Relaxed structures: amorphous Hf59Si23Y18 oxide

A learned potential made each cell by melting and quenching, and DFT then relaxed it at 0 K.

A cell of the glass, with its volume free (Hf20O65Si8Y6), relaxed in r2SCAN+rVV10:
99
Lattice="10.8711 0 0 0 10.8711 0 0 0 10.8711" pbc="T T T"
Hf 0.108 0.406 0.085
O 3.197 3.587 0.268
Hf 9.212 6.04 0.27
Hf 6.163 7.391 0.289
O 6.43 9.418 0.586
O 10.007 2.149 0.815
O 10.537 7.345 0.985
O 9.479 10.151 1
O 4.84 5.701 1.187
O 2.839 7.124 1.21
Y 5.838 0.558 1.449
O 7.185 2.489 1.378
O 7.549 6.232 1.511
O 1.271 9.979 1.549
O 9.713 4.6 1.717
Si 10.481 3.19 2.005
O 1.178 3.205 2.199
Si 4.078 6.784 2.226
O 5.371 7.798 2.279
O 3.652 0.465 2.357
Y 10.289 8.84 2.571
Si 2.326 10.455 2.699
Y 7.789 3.969 2.928
O 8.14 8.835 3.231
Y 2.831 2.635 3.331
O 9.721 2.714 3.408
Hf 7.068 7.053 3.453
O 6.905 0.369 3.608
O 6.007 5.312 3.661
O 3.466 6.466 3.66
O 2.806 9.21 3.679
O 1.627 0.566 3.848
O 9.675 10.735 3.902
O 8.713 6.039 4.085
Si 8.129 10.262 4.065
O 0.419 7.834 4.172
O 6.475 3.157 4.652
O 3.878 3.931 4.844
O 4.267 1.52 4.91
Si 5.421 4.441 4.926
O 1.061 5.405 4.933
Hf 10.417 1.541 5.002
Hf 2.338 7.421 5.005
O 6.112 7.857 4.953
O 1.48 2.764 5.139
Hf 3.401 10.615 5.176
Hf 10.182 6.65 5.396
Hf 6.371 1.336 5.591
O 7.801 9.834 5.645
O 8.451 1.462 5.682
O 5.342 10.236 5.703
Si 0.831 4.129 5.964
Si 6.406 9.01 5.998
O 10.287 3.28 6.236
O 5.623 5.127 6.341
O 3.044 9.025 6.31
O 8.877 7.556 6.499
O 10.575 0.268 6.649
Hf 3.272 2.586 6.623
O 0.827 7.675 6.629
O 2.483 0.707 6.675
O 3.271 6.632 6.654
O 10.841 5.391 7.049
O 5.275 2.493 7.067
O 1.984 4.099 7.185
O 6.781 0.585 7.492
O 7.896 5.207 7.495
O 6.23 8.325 7.471
Hf 8.791 0.512 7.604
Y 1.206 9.757 7.551
Hf 1.76 6.218 7.838
Hf 9.448 4.318 8.12
Hf 5.977 4.646 8.234
Hf 4.224 8.396 8.169
O 8.746 2.447 8.28
Hf 8.118 7.32 8.296
O 8.542 9.444 8.463
O 4.412 10.273 8.586
O 3.456 2.26 8.736
O 2.277 8.101 8.696
O 4.104 5.132 8.786
Hf 5.377 1.22 8.857
O 9.709 6.359 9.128
O 6.386 3.059 9.43
O 6.63 6.189 9.42
O 9.374 0.666 9.709
O 0.58 9.842 9.661
O 1.609 5.926 9.877
O 4.51 7.593 10
O 8.967 4.217 10.133
O 6.91 0.658 10.232
Si 3.13 2.18 10.35
Hf 8.157 2.382 10.422
Hf 8.159 9.869 10.42
O 8.115 7.826 10.454
O 1.737 1.449 10.606
Hf 3.439 5.47 10.58
Y 1.41 8.045 10.733
O 4.443 1.306 10.786

A cell of the glass, with its volume free (Hf20O65Si8Y6), relaxed in r2SCAN+rVV10:
99
Lattice="10.8482 0 0 0 10.8482 0 0 0 10.8482" pbc="T T T"
O 9.399 10.088 0.1
Si 0.671 6.648 0.161
Hf 3.934 8.425 0.401
O 2.604 10.075 0.418
Hf 0.515 10.257 0.419
O 5.083 1.371 0.526
O 2.68 3.327 0.548
Hf 7.656 9.07 0.507
Hf 3.096 1.303 0.595
O 4.789 6.6 0.557
O 8.627 7.313 0.71
Hf 6.576 3.329 0.893
O 0.983 1.377 0.981
Hf 0.713 3.398 0.999
O 0.662 8.09 0.988
O 5.575 9.352 1.031
O 10.784 5.471 1.082
O 5.106 4.165 1.803
O 7.968 4.276 2.233
O 3.106 7.815 2.194
O 8.065 9.788 2.313
O 3.362 0.893 2.538
Y 3.85 5.568 2.53
Y 9.202 6.069 2.518
Y 5.484 0.224 2.557
O 6.729 1.997 2.607
O 0.392 10.093 2.574
O 9.455 1.709 2.66
O 1.603 4.315 2.728
Hf 1.429 8.391 2.964
Hf 8.168 2.909 3.612
O 0.435 6.889 3.734
Si 7.873 9.114 3.754
Hf 10.297 0.484 3.888
O 10.011 4.15 3.885
O 0.858 2.164 3.978
Si 0.764 3.803 3.993
O 5.098 6.727 3.98
O 8.339 7.562 4.012
O 6.305 9.437 3.976
Hf 2.771 1.356 4.429
O 3.597 3.132 4.396
O 9.026 9.84 4.71
O 4.147 10.791 4.764
O 2.192 8.458 4.956
O 1.106 10.811 5.065
O 3.038 5.821 5.277
O 9.256 1.65 5.407
O 7.767 3.983 5.386
Si 4.556 6.473 5.43
O 1.087 4.374 5.501
O 6.795 0.683 5.612
Hf 1.148 6.607 5.727
Hf 5.524 9.908 5.812
Si 1.451 9.517 5.987
O 5.199 5.136 6.128
O 9.992 6.156 6.109
Hf 9.079 7.955 6.076
O 0.121 8.594 6.227
Hf 3.488 3.759 6.304
Y 9.824 3.912 6.35
O 7.113 8.604 6.302
O 2.539 1.894 6.42
Si 8.108 1.059 6.467
O 4.487 7.738 6.567
Hf 6.644 4.032 7.038
O 5.071 2.836 7.291
O 2.133 10.104 7.302
O 2.06 7.172 7.447
O 7.892 2.347 7.483
O 8.563 10.719 7.511
O 5.565 10.336 7.763
O 10.844 2.491 8.009
O 2.455 4.047 7.961
Si 3.548 7.449 7.995
Hf 1.719 1.073 8.093
O 8.816 7.88 8.075
O 7.088 5.585 8.17
Hf 7.18 9.178 8.275
O 9.546 4.65 8.512
O 4.142 6.036 8.595
Y 5.507 1.393 9.132
Si 10.498 3.555 9.214
O 3.844 8.47 9.201
O 3.191 1.372 9.333
O 0.427 0.238 9.422
Hf 8.725 6.383 9.537
Y 8.948 0.973 9.573
Hf 3.005 4.604 9.722
O 10.656 6.831 9.683
O 6.873 7.747 9.734
O 7.17 10.43 9.844
O 5.001 3.976 9.941
O 0.952 4.166 9.934
Hf 5.825 5.839 9.883
O 7.24 2.238 10.136
O 9.913 2.824 10.545
O 7.464 5.069 10.687
O 2.245 6.277 10.757

A cell of the glass, with its volume free (Hf20O65Si8Y6), relaxed in r2SCAN+rVV10:
99
Lattice="10.7951 0 0 0 10.7951 0 0 0 10.7951" pbc="T T T"
O 6.972 1.367 0.224
O 1.775 5.266 0.174
O 4.782 5.019 0.342
O 5.809 9.174 0.284
Hf 6.19 3.265 0.384
Hf 0.638 7.057 0.538
Hf 8.698 5.356 0.599
O 3.335 7.296 0.916
Hf 7.313 10.333 1.149
Si 10.281 1.154 1.368
O 2.292 2.208 1.42
O 7.762 3.681 1.486
Si 4.012 5.955 1.485
O 10.576 5.35 1.667
O 0.534 0.012 1.833
Hf 4.02 1.317 1.826
O 3.013 10.314 1.796
O 8.809 0.812 1.93
O 10.482 2.665 1.92
Hf 1.351 3.893 1.851
O 8.171 6.28 2.236
Y 4.557 8.815 2.192
O 5.101 3.063 2.292
O 0.227 7.887 2.289
O 5.765 0.103 2.459
O 3.039 5.109 2.507
O 5.198 6.614 2.573
O 8.086 9.103 2.555
Hf 1.254 9.412 3.154
Y 8.574 2.677 3.363
Hf 9.748 6.227 3.416
O 2.784 8.099 3.459
O 1.242 3.914 3.806
O 3.932 1.167 3.95
Si 5.369 3.373 3.877
Si 8.792 9.108 3.999
O 6.132 4.757 4.093
Si 5.563 6.267 4.166
O 10.252 9.822 4.172
O 6.458 2.242 4.312
O 9.476 4.466 4.332
O 0.677 6.513 4.521
Hf 2.324 5.445 4.646
O 4.95 9.39 4.569
O 9.046 7.664 4.709
O 3.959 3.492 4.777
Hf 5.671 0.393 4.878
O 9.809 1.746 4.852
O 7.71 9.999 4.947
O 4.151 6.405 4.985
O 1.948 9.907 5.032
O 6.569 7.123 5.054
Si 3.291 2.003 5.221
O 1.735 1.899 5.332
Hf 3.326 8.486 5.422
Hf 0.064 3.292 5.591
Y 0.253 0.121 6.077
O 1.493 4.68 6.246
O 4.216 1.354 6.409
O 2.11 7.278 6.518
O 6.849 0.776 6.65
Si 7.735 10.231 6.584
Y 0.027 6.391 6.683
O 9.693 4.405 7.039
Hf 7.099 7.077 6.984
O 0.216 1.982 7.217
O 9.15 10.319 7.289
O 3.949 8.879 7.354
O 6.851 9.105 7.372
O 6.72 5.146 7.456
O 8.939 7.193 7.66
O 0.702 9.255 7.725
O 4.163 3.785 8.283
Hf 8.262 4.078 8.429
Hf 2.248 8.199 8.393
O 8.862 2.168 8.519
O 5.794 7.217 8.599
Hf 4.048 1.888 8.661
O 5.431 0.324 8.792
O 1.534 3.933 8.825
O 0.902 6.555 8.901
Hf 0.159 2.542 9.039
Hf 5.238 5.288 8.99
O 3.331 6.193 8.959
Hf 7.354 1.008 9.066
O 2.176 1.377 9.081
O 6.451 2.918 9.088
Y 9.689 8.799 9.057
Hf 5.198 9.152 9.081
Si 1.971 5.351 9.332
O 3.333 9.379 9.709
O 9.694 4.158 9.889
O 8.148 10.13 9.996
O 7.125 5.055 10.084
O 0.855 8.781 10.309
O 10.597 1.143 10.538
O 9.573 7.076 10.606
O 4.464 1.954 10.735
Y 1.826 10.718 10.695

A cell of the glass, with its volume free (Hf20O65Si8Y6), relaxed in r2SCAN+rVV10:
99
Lattice="10.8337 0 0 0 10.8337 0 0 0 10.8337" pbc="T T T"
O 8.333 9.795 0.003
O 7.629 1.494 0.322
O 10.032 2.705 0.342
O 8.724 7.413 0.668
Si 8.184 5.829 0.854
O 0.66 0.45 1.009
Y 0.371 4.391 1.054
O 4.341 7.491 1.146
O 5.731 10.555 1.315
Y 9.354 0.72 1.373
O 6.692 6.105 1.433
O 2.935 9.655 1.397
Si 4.112 3.093 1.499
O 2.852 2.099 1.684
Y 7.003 8.758 1.712
Hf 2.113 7.696 1.867
O 5.427 2.283 1.996
O 9.301 5.401 1.986
O 1.797 5.73 1.958
O 0.215 8.226 2.164
Hf 2.112 0.338 2.355
Si 5.464 0.751 2.526
O 4.037 4.427 2.5
Hf 5.029 6.283 2.532
O 8.268 10.278 2.718
O 0.846 3.549 3.246
Hf 9.927 7.06 3.22
O 4.025 0.421 3.303
O 8.028 7.611 3.282
O 9.543 1.805 3.443
O 3.257 6.928 3.533
O 5.464 8.227 3.545
O 6.28 0.785 3.934
O 2.035 9.452 3.936
O 1.074 0.995 4.02
Hf 2.305 4.94 3.976
Si 0.105 2.359 4.089
O 6.321 5.712 4.205
O 0.638 6.158 4.185
Hf 8.287 0.385 4.522
Hf 3.748 8.58 4.815
O 5.706 3.096 5.038
Hf 6.951 7.721 4.961
Hf 4.418 1.505 5.073
O 2.934 2.803 5.096
O 9.78 7.656 5.237
Si 5.613 4.699 5.257
O 4.09 5.218 5.332
O 7.552 9.543 5.416
O 9.988 10.557 5.515
O 0.04 2.763 5.64
Hf 1.107 10.38 5.58
O 3.536 10.404 5.927
O 7.899 1.61 6.032
O 1.668 4.972 6.008
O 2.502 7.575 5.977
Hf 0.569 6.8 6.127
O 5.173 7.962 6.221
O 6.387 4.766 6.693
Hf 1.629 3.075 6.77
O 7.572 7.275 6.821
O 1.652 0.936 6.955
O 4.903 1.497 7.02
O 0.572 8.872 7.019
Y 9.04 9.14 7.029
Hf 6.735 2.653 7.067
Y 3.73 6.236 7.359
O 9.953 6.007 7.583
Hf 3.485 0.28 7.974
O 8.217 3.761 8.028
Hf 7.728 5.709 8.205
O 1.474 6.474 8.181
Hf 6.047 8.262 8.232
O 7.185 9.964 8.206
O 0.512 3.839 8.275
O 3.396 4.364 8.337
O 3.869 8.479 8.539
O 5.817 6.324 8.628
Si 0.24 5.399 8.668
O 2.842 2.031 8.828
O 6.786 1.823 8.879
Hf 1.364 8.46 8.974
O 9.68 1.237 9.062
O 8.118 7.663 9.06
O 2.06 10.297 9.271
O 4.642 0.042 9.632
Si 3.165 3.451 9.632
O 10.364 8.753 9.59
Hf 8.545 2.676 9.763
Y 0.797 1.5 9.882
Hf 6.669 0.106 9.97
O 10.731 5.699 10.179
Si 8.938 8.409 10.227
O 8.083 4.964 10.311
O 5.978 8.783 10.277
O 1.817 3.54 10.502
O 2.202 7.809 10.642
Hf 3.987 9.053 10.603
O 4.358 3.491 10.759

A cell of the glass, with its volume free (Hf20O63Si7Y6), relaxed in r2SCAN+rVV10:
96
Lattice="10.6521 0 0 0 10.6521 0 0 0 10.6521" pbc="T T T"
Si 8.156 3.634 0.095
Hf 10.258 1.317 0.238
Si 4.723 7.324 0.24
O 1.379 0.309 0.263
Si 1.405 6.381 0.263
O 3.91 0.951 0.37
Hf 5.771 1.847 0.441
O 5.829 6.188 0.514
O 1.696 7.982 0.546
O 8.132 5.161 0.556
O 4.894 3.689 0.852
O 2.376 5.341 1.001
O 10.597 6.487 1.049
Hf 8.593 7.099 1.056
O 1.946 2.54 1.218
O 6.339 0.225 1.423
O 7.553 2.813 1.403
O 7.193 8.55 1.422
O 4.017 7.59 1.688
Si 0.679 8.154 1.837
Hf 2.59 0.6 1.922
O 9.786 8.722 1.9
Hf 3.211 3.884 2.114
O 10.182 1.304 2.318
Y 6.6 4.723 2.308
O 1.293 9.649 2.467
O 4.132 2.088 2.884
O 8.032 6.348 2.876
Hf 6.196 9.544 2.931
O 4.58 5.306 3.078
Si 4.382 6.92 3.146
O 3.851 9.929 3.128
O 1.086 7.374 3.21
Hf 9.844 10.301 3.413
O 5.69 7.691 3.664
O 2.059 4.101 3.784
O 2.009 1.021 3.854
O 8.043 9.678 3.857
Y 0.438 2.626 4.01
Hf 2.295 8.944 4.167
O 3.248 7.152 4.281
O 5.875 0.185 4.514
Hf 4.05 0.989 4.586
O 7.035 4.438 4.558
O 9.911 4.544 4.583
Y 1.141 5.826 4.793
Hf 8.51 6.113 4.781
O 0.317 9.374 4.807
O 9.723 1.067 5.081
O 10.042 7.143 5.483
O 3.004 10.076 5.743
O 7.278 7.535 5.884
O 4.227 2.255 6.129
Y 7.342 9.922 6.058
O 1.266 2.357 6.232
Hf 7.855 3.422 6.207
Y 5.706 5.826 6.201
Si 0.046 8.553 6.228
O 1.522 7.732 6.364
O 8.056 5.373 6.679
O 4.289 7.416 6.747
O 7.49 1.431 6.797
Hf 10.48 1.309 7.017
O 1.419 5.017 6.952
O 9.334 8.889 7.066
O 0.811 10.041 7.127
O 5.257 10.355 7.098
Hf 2.841 3.317 7.234
O 6.183 3.684 7.2
O 9.584 3.172 7.316
Si 2.45 10.092 7.295
O 3.892 5.044 7.443
Hf 5.643 1.609 7.718
Hf 2.649 6.696 7.817
Hf 8.183 7.23 7.926
O 2.818 0.868 7.978
Hf 5.101 8.57 8.146
O 7.074 9.103 8.223
O 6.256 6.591 8.274
O 2.974 8.915 8.279
Hf 0.028 4.424 8.516
O 9.483 5.888 8.679
O 4.27 2.714 8.884
O 0.353 1.464 8.963
O 1.871 3.486 9.017
O 1.309 6.094 9.325
Y 5.309 4.773 9.371
O 6.199 0.722 9.467
O 3.875 6.751 9.582
O 6.972 3.265 9.696
Hf 2.448 1.693 9.789
O 8.382 7.945 9.909
O 5.246 8.733 10.226
O 9.686 3.277 10.291
Hf 7.222 9.661 10.318
O 8.808 0.183 10.49

A cell of the glass, with its volume free (Hf20O65Si8Y6), relaxed in r2SCAN+rVV10:
99
Lattice="10.8142 0 0 0 10.8142 0 0 0 10.8142" pbc="T T T"
O 7.439 10.232 0.319
Hf 7.494 3.999 0.409
Y 4.779 6.649 0.582
O 3.548 10.501 0.723
Hf 5.501 0.087 0.803
O 9.155 8.344 0.812
O 10.261 0.71 0.911
O 2.778 7.936 0.923
O 0.785 2.989 1.022
O 3.002 5.096 1.119
O 5.783 4.682 1.316
O 6.722 7.441 1.444
O 9.037 3.457 1.486
O 10.356 6.169 1.581
Hf 4.25 3.531 1.764
O 5.376 1.856 1.888
Hf 1.456 6.596 1.904
Hf 8.82 10.42 1.933
Hf 0.94 1.162 2.2
Si 9.421 7.494 2.245
Hf 3.544 9.147 2.476
O 1.779 10.208 2.543
O 2.783 2.143 2.68
O 5.407 10.07 2.666
O 4.728 7.472 2.853
O 0.047 8.052 2.877
Y 9.952 4.518 3.02
O 8.415 8.78 3.103
O 8.173 0.916 3.21
O 8.528 6.357 3.152
O 1.358 5.01 3.263
O 10.415 10.693 3.295
Hf 6.778 7.507 3.497
O 4.025 4.195 3.632
O 2.31 7.7 3.557
O 0.374 2.389 3.808
Y 4.867 0.986 3.923
Hf 2.207 3.402 4.202
Hf 0.94 9.323 4.247
O 6.08 5.84 4.336
O 3.306 10.049 4.42
Y 3.819 6.304 4.501
Hf 9.575 1.123 4.732
O 8.928 3.579 4.794
O 6.505 1.998 5.115
O 3.651 2.266 5.319
Y 6.6 4.195 5.509
O 0.265 0.007 5.591
O 2.422 4.944 5.741
O 10.234 8.02 5.741
O 6.954 8.165 5.659
O 5.432 10.688 5.931
O 8.156 10.763 5.901
O 4.318 7.703 6.048
Si 6.752 0.794 6.192
O 1.769 8.796 6.267
Si 9.483 3.615 6.352
Hf 3.678 9.62 6.399
O 9.882 2.088 6.6
O 10.758 4.611 6.61
O 1.753 2.776 6.827
Hf 8.517 8.788 6.772
Si 3.237 2.034 6.851
Si 1.508 4.393 6.937
Si 0.42 8.3 7.019
O 8.184 4.229 7.054
O 5.903 5.527 7.147
O 2.856 0.535 7.193
Hf 5.812 7.54 7.41
O 6.891 1.464 7.634
O 8.088 7.07 7.797
O 10.295 9.347 7.827
Y 0.524 0.582 7.898
O 4.253 2.733 7.887
O 0.772 7.048 7.982
O 4.526 9.114 8.175
O 2.076 4.891 8.385
O 7.448 9.42 8.504
Hf 7.472 5.323 8.629
O 9.496 0.896 9.113
Si 1.759 6.41 9.068
O 1.793 10.001 9.151
Hf 7.584 0.559 9.263
O 0.764 2.602 9.311
O 3.146 7.139 9.329
Si 4.942 2.656 9.369
O 5.998 6.881 9.372
O 6.092 3.796 9.5
O 8.856 3.913 9.571
O 5.419 1.149 9.787
Hf 3.323 9.161 9.9
Hf 1.829 3.873 10.425
O 1.102 5.835 10.429
Hf 9.86 2.388 10.505
O 3.723 3.039 10.452
Hf 7.383 8.071 10.522
O 7.872 5.918 10.561
O 7.751 1.946 10.769
O 5.314 8.913 10.783
